Relaxed surfaces of Bi2Te3 (P-3m1)

Miller indices refer to the conventional cell with roughly a = 4.4 Å, c = 10.8 Å. A slab's termination, or an adsorbate's site, needn't be the most stable one. Unless it was free, the lattice is the bulk crystal's, which may come from another functional.

A (0001) slab (Bi2Te3), relaxed in r2SCAN+D4:
5
Lattice="4.3861 0 0 -2.193 3.7985 0 0 0 21.9922" pbc="T T F"
Te 0 2.532 7.231
Bi 2.193 1.266 8.943
Te 0 0 10.996
Bi 0 2.532 13.049
Te 2.193 1.266 14.761
